Relaxed structures: Fm-3m LaH2(111) on P63/mmc Mg(0001)

12 cells of LaH2(111) on 19 of Mg(0001), with [11-2] along [7-810]; the film is strained by −1.1% and −1.1% in the plane and +0.6% along its normal. The learned potential PET-MAD placed the film on the substrate, for up to three pairs of terminations. DFT then relaxed up to 6 Å on each side of the interface, with the rest of the substrate held and the rest of the film rigid, and the same atoms of each slab alone.

The interface (96 H, 48 La and 95 Mg atoms), relaxed in r2SCAN+rVV10:
239
Lattice="-1.5709 -13.6042 0 10.9962 -8.1625 0 0 0 38.4" pbc="T T F"
Mg 6.284 -18.139 7.085
Mg 9.425 -18.139 7.085
Mg 1.571 -15.418 7.085
Mg 4.713 -15.418 7.085
Mg 7.855 -15.418 7.085
Mg 0 -12.697 7.085
Mg 3.142 -12.697 7.085
Mg 6.284 -12.697 7.085
Mg 9.425 -12.697 7.085
Mg 1.571 -9.976 7.085
Mg 4.713 -9.976 7.085
Mg 7.855 -9.976 7.085
Mg 0 -7.255 7.085
Mg 3.142 -7.255 7.085
Mg 6.284 -7.255 7.085
Mg 9.425 -7.255 7.085
Mg 1.571 -4.534 7.085
Mg 4.713 -4.534 7.085
Mg 0 -1.814 7.085
Mg 9.427 -19.954 9.702
Mg 4.714 -17.233 9.702
Mg 7.856 -17.233 9.702
Mg 0.001 -14.512 9.702
Mg 3.143 -14.512 9.702
Mg 6.285 -14.512 9.702
Mg 9.427 -14.512 9.702
Mg 1.572 -11.791 9.702
Mg 4.714 -11.791 9.702
Mg 7.856 -11.791 9.702
Mg 0.001 -9.07 9.702
Mg 3.143 -9.07 9.702
Mg 6.285 -9.071 9.702
Mg 9.427 -9.071 9.702
Mg 1.572 -6.35 9.702
Mg 4.714 -6.35 9.702
Mg 7.856 -6.35 9.702
Mg 0.001 -3.629 9.702
Mg 3.143 -3.629 9.702
Mg 6.283 -18.139 12.299
Mg 9.425 -18.139 12.299
Mg 1.571 -15.418 12.299
Mg 4.713 -15.418 12.299
Mg 7.854 -15.418 12.299
Mg 0 -12.697 12.299
Mg 3.142 -12.697 12.299
Mg 6.283 -12.697 12.299
Mg 9.425 -12.697 12.299
Mg 1.571 -9.976 12.299
Mg 4.713 -9.976 12.299
Mg 7.854 -9.976 12.299
Mg 0 -7.256 12.299
Mg 3.142 -7.256 12.299
Mg 6.283 -7.256 12.299
Mg 9.425 -7.256 12.299
Mg 1.571 -4.535 12.299
Mg 4.713 -4.535 12.299
Mg 0 -1.814 12.299
Mg 6.297 -14.553 14.749
Mg 7.907 -17.265 14.837
Mg 9.456 -14.491 14.757
Mg 4.668 -11.818 14.827
Mg 7.823 -11.774 14.751
Mg -0.001 -3.572 14.838
Mg 4.749 -17.262 14.861
Mg 3.116 -9.063 14.927
Mg 6.247 -9.082 14.861
Mg 4.711 -6.353 14.893
Mg 7.859 -6.379 14.935
Mg 1.576 -6.315 14.867
Mg 3.169 -3.615 14.927
Mg 3.153 -14.529 14.96
Mg 0.015 -9.062 14.981
Mg 9.408 -9.06 14.976
Mg 9.433 -19.947 15.098
Mg -0.006 -14.51 15.082
Mg 1.578 -11.801 15.083
Mg 7.954 -15.362 17.19
Mg 6.294 -12.816 17.175
Mg 9.314 -12.651 17.191
Mg 6.449 -18.099 17.436
Mg 4.894 -15.5 17.405
Mg 4.67 -10.155 17.418
Mg 7.689 -10.094 17.415
Mg -0.021 -7.07 17.437
Mg 1.457 -4.429 17.433
Mg 6.226 -7.358 17.513
Mg 3.087 -7.188 17.525
Mg 4.824 -4.547 17.52
Mg 1.673 -9.945 17.746
Mg 9.532 -17.949 17.776
Mg 1.592 -15.534 17.754
Mg 3.282 -12.903 17.762
Mg 10.772 -10.001 17.766
Mg 9.332 -7.223 17.771
Mg 0.012 -12.719 17.889
H 9.458 -17.37 19.945
H 3.869 -13.149 19.945
H 10.307 -10.421 19.943
H 8.735 -6.892 19.946
H 0.021 -12.736 19.988
H 2.307 -9.604 19.96
H 3.169 -2.679 19.958
H 5.523 -16.831 20.316
H 7.88 -13.649 20.265
H 6.306 -10.012 20.321
H 0.819 -5.942 20.319
La 7.623 -15.949 20.511
La 10.001 -12.728 20.506
La 6.018 -12.272 20.507
H 4.738 -6.393 20.479
La 3.679 -15.451 20.601
La 8.422 -9.11 20.613
La 4.441 -8.658 20.563
La 0.541 -8.225 20.612
La 6.847 -5.515 20.565
La 2.921 -5.006 20.563
La 9.185 -19.584 20.712
La 2.079 -11.815 20.703
La 1.364 -1.383 20.698
H 9.693 -15 21.44
H 5.801 -14.544 21.435
H 8.142 -11.403 21.437
H 7.358 -18.184 21.468
H 1.883 -14.093 21.515
H 4.208 -10.932 21.463
H 0.262 -10.458 21.519
H 10.493 -8.235 21.518
H 6.568 -7.773 21.464
H 2.626 -7.293 21.463
H 5.016 -4.116 21.46
H 1.07 -3.667 21.463
H 7.608 -15.906 22.99
H 3.704 -15.463 23.046
H 9.97 -12.756 22.987
H 6.06 -12.284 22.985
H 8.394 -9.126 23.049
H 4.489 -8.654 23.023
H 6.819 -5.477 23.026
H 2.904 -5.046 23.024
H 9.183 -19.54 23.113
H 2.127 -11.833 23.108
H 0.543 -8.194 23.051
H 1.334 -1.411 23.105
La 7.353 -18.18 23.905
La 9.702 -15.016 23.903
La 5.783 -14.545 23.9
La 1.86 -14.106 23.925
La 8.152 -11.385 23.902
La 4.221 -10.93 23.905
La 0.286 -10.471 23.926
La 10.492 -8.211 23.925
La 6.582 -7.75 23.911
La 2.639 -7.312 23.91
La 4.988 -4.116 23.909
La 1.066 -3.676 23.904
H 9.451 -17.275 24.722
H 5.524 -16.822 24.722
H 7.88 -13.648 24.722
H 3.953 -13.194 24.722
H 0.026 -12.741 24.722
H 10.237 -10.473 24.722
H 6.31 -10.02 24.722
H 2.382 -9.566 24.722
H 8.666 -6.846 24.722
H 4.739 -6.392 24.722
H 0.811 -5.939 24.722
H 3.168 -2.764 24.722
H 7.358 -18.183 26.338
H 9.715 -15.008 26.338
H 5.787 -14.555 26.338
H 1.86 -14.101 26.338
H 8.144 -11.381 26.338
H 4.216 -10.927 26.338
H 0.289 -10.474 26.338
H 10.5 -8.206 26.338
H 6.573 -7.753 26.338
H 2.646 -7.299 26.338
H 5.002 -4.125 26.338
H 1.075 -3.672 26.338
La 9.454 -17.275 27.174
La 5.527 -16.822 27.174
La 7.884 -13.647 27.174
La 3.956 -13.194 27.174
La 0.029 -12.741 27.174
La 10.24 -10.473 27.174
La 6.313 -10.02 27.174
La 2.385 -9.566 27.174
La 8.669 -6.845 27.174
La 4.742 -6.392 27.174
La 0.815 -5.938 27.174
La 3.171 -2.764 27.174
H 9.191 -19.542 28.044
H 7.62 -15.914 28.044
H 3.693 -15.46 28.044
H 9.976 -12.74 28.044
H 6.049 -12.286 28.044
H 2.122 -11.833 28.044
H 8.405 -9.112 28.044
H 4.478 -8.658 28.044
H 0.551 -8.205 28.044
H 6.835 -5.484 28.044
H 2.907 -5.031 28.044
H 1.337 -1.403 28.044
H 9.451 -17.281 29.635
H 5.524 -16.828 29.635
H 7.881 -13.653 29.635
H 3.953 -13.2 29.635
H 0.026 -12.747 29.635
H 10.237 -10.479 29.635
H 6.31 -10.026 29.635
H 2.382 -9.572 29.635
H 8.666 -6.851 29.635
H 4.739 -6.398 29.635
H 0.812 -5.944 29.635
H 3.168 -2.77 29.635
La 9.193 -19.546 30.382
La 7.622 -15.918 30.382
La 3.695 -15.465 30.382
La 9.979 -12.744 30.382
La 6.051 -12.29 30.382
La 2.124 -11.837 30.382
La 8.408 -9.116 30.382
La 4.48 -8.663 30.382
La 0.553 -8.209 30.382
La 6.837 -5.488 30.382
La 2.909 -5.035 30.382
La 1.339 -1.407 30.382
H 7.358 -18.186 31.301
H 9.714 -15.012 31.301
H 5.787 -14.558 31.301
H 1.86 -14.105 31.301
H 8.143 -11.384 31.301
H 4.216 -10.931 31.301
H 0.289 -10.477 31.301
H 10.5 -8.21 31.301
H 6.572 -7.756 31.301
H 2.645 -7.303 31.301
H 5.002 -4.128 31.301
H 1.074 -3.675 31.301

The strained slab of Fm-3m LaH2(111) alone (96 H and 48 La atoms), relaxed in r2SCAN+rVV10:
144
Lattice="-1.5709 -13.6042 0 10.9962 -8.1625 0 0 0 25.6" pbc="T T F"
H 9.453 -17.277 7.032
H 5.525 -16.824 7.032
H 7.882 -13.65 7.032
H 3.954 -13.196 7.032
H 0.027 -12.743 7.032
H 10.238 -10.475 7.032
H 6.311 -10.022 7.032
H 2.384 -9.568 7.032
H 8.667 -6.847 7.032
H 4.74 -6.394 7.032
H 0.813 -5.94 7.032
H 3.169 -2.766 7.032
La 9.19 -19.545 7.973
La 7.619 -15.917 7.973
La 3.692 -15.464 7.973
La 9.976 -12.743 7.973
La 6.048 -12.289 7.973
La 2.121 -11.836 7.973
La 8.405 -9.115 7.973
La 4.477 -8.662 7.973
La 0.55 -8.208 7.973
La 6.834 -5.487 7.973
La 2.907 -5.034 7.973
La 1.336 -1.406 7.973
H 7.358 -18.184 8.704
H 9.714 -15.01 8.704
H 5.787 -14.556 8.704
H 1.859 -14.103 8.704
H 8.143 -11.382 8.704
H 4.216 -10.929 8.704
H 0.289 -10.475 8.704
H 10.499 -8.208 8.704
H 6.572 -7.754 8.704
H 2.645 -7.301 8.704
H 5.001 -4.127 8.704
H 1.074 -3.673 8.704
H 9.194 -19.544 10.305
H 7.623 -15.916 10.305
H 3.696 -15.462 10.305
H 9.979 -12.742 10.305
H 6.052 -12.288 10.305
H 2.125 -11.835 10.305
H 8.409 -9.114 10.305
H 4.481 -8.66 10.305
H 0.554 -8.207 10.305
H 6.838 -5.486 10.305
H 2.91 -5.032 10.305
H 1.34 -1.405 10.305
La 7.362 -18.183 11.156
La 9.719 -15.009 11.156
La 5.791 -14.555 11.156
La 1.864 -14.102 11.156
La 8.148 -11.381 11.156
La 4.22 -10.927 11.156
La 0.293 -10.474 11.156
La 10.504 -8.207 11.156
La 6.577 -7.753 11.156
La 2.65 -7.3 11.156
La 5.006 -4.125 11.156
La 1.079 -3.672 11.156
H 9.455 -17.276 11.987
H 5.528 -16.823 11.987
H 7.884 -13.649 11.987
H 3.957 -13.195 11.987
H 0.03 -12.742 11.987
H 10.241 -10.474 11.987
H 6.313 -10.021 11.987
H 2.386 -9.567 11.987
H 8.67 -6.846 11.987
H 4.742 -6.393 11.987
H 0.815 -5.939 11.987
H 3.172 -2.765 11.987
H 7.362 -18.184 13.604
H 9.718 -15.009 13.604
H 5.791 -14.556 13.604
H 1.864 -14.102 13.604
H 8.147 -11.382 13.604
H 4.22 -10.928 13.604
H 0.293 -10.475 13.604
H 10.504 -8.207 13.604
H 6.577 -7.754 13.604
H 2.649 -7.3 13.604
H 5.006 -4.126 13.604
H 1.079 -3.672 13.604
La 9.458 -17.276 14.439
La 5.531 -16.823 14.439
La 7.887 -13.648 14.439
La 3.96 -13.195 14.439
La 0.033 -12.741 14.439
La 10.244 -10.474 14.439
La 6.316 -10.021 14.439
La 2.389 -9.567 14.439
La 8.673 -6.846 14.439
La 4.746 -6.393 14.439
La 0.818 -5.939 14.439
La 3.175 -2.765 14.439
H 9.195 -19.543 15.309
H 7.624 -15.915 15.309
H 3.697 -15.461 15.309
H 9.98 -12.741 15.309
H 6.053 -12.287 15.309
H 2.126 -11.834 15.309
H 8.409 -9.113 15.309
H 4.482 -8.659 15.309
H 0.555 -8.206 15.309
H 6.838 -5.485 15.309
H 2.911 -5.032 15.309
H 1.34 -1.404 15.309
H 9.455 -17.282 16.9
H 5.528 -16.829 16.9
H 7.884 -13.654 16.9
H 3.957 -13.201 16.9
H 0.03 -12.747 16.9
H 10.241 -10.48 16.9
H 6.314 -10.027 16.9
H 2.386 -9.573 16.9
H 8.67 -6.852 16.9
H 4.743 -6.399 16.9
H 0.815 -5.945 16.9
H 3.172 -2.771 16.9
La 9.197 -19.547 17.648
La 7.626 -15.919 17.648
La 3.699 -15.466 17.648
La 9.982 -12.745 17.648
La 6.055 -12.291 17.648
La 2.128 -11.838 17.648
La 8.411 -9.117 17.648
La 4.484 -8.664 17.648
La 0.557 -8.21 17.648
La 6.841 -5.489 17.648
La 2.913 -5.036 17.648
La 1.342 -1.408 17.648
H 7.362 -18.187 18.566
H 9.718 -15.013 18.566
H 5.791 -14.559 18.566
H 1.864 -14.106 18.566
H 8.147 -11.385 18.566
H 4.22 -10.931 18.566
H 0.293 -10.478 18.566
H 10.503 -8.211 18.566
H 6.576 -7.757 18.566
H 2.649 -7.304 18.566
H 5.005 -4.129 18.566
H 1.078 -3.676 18.566
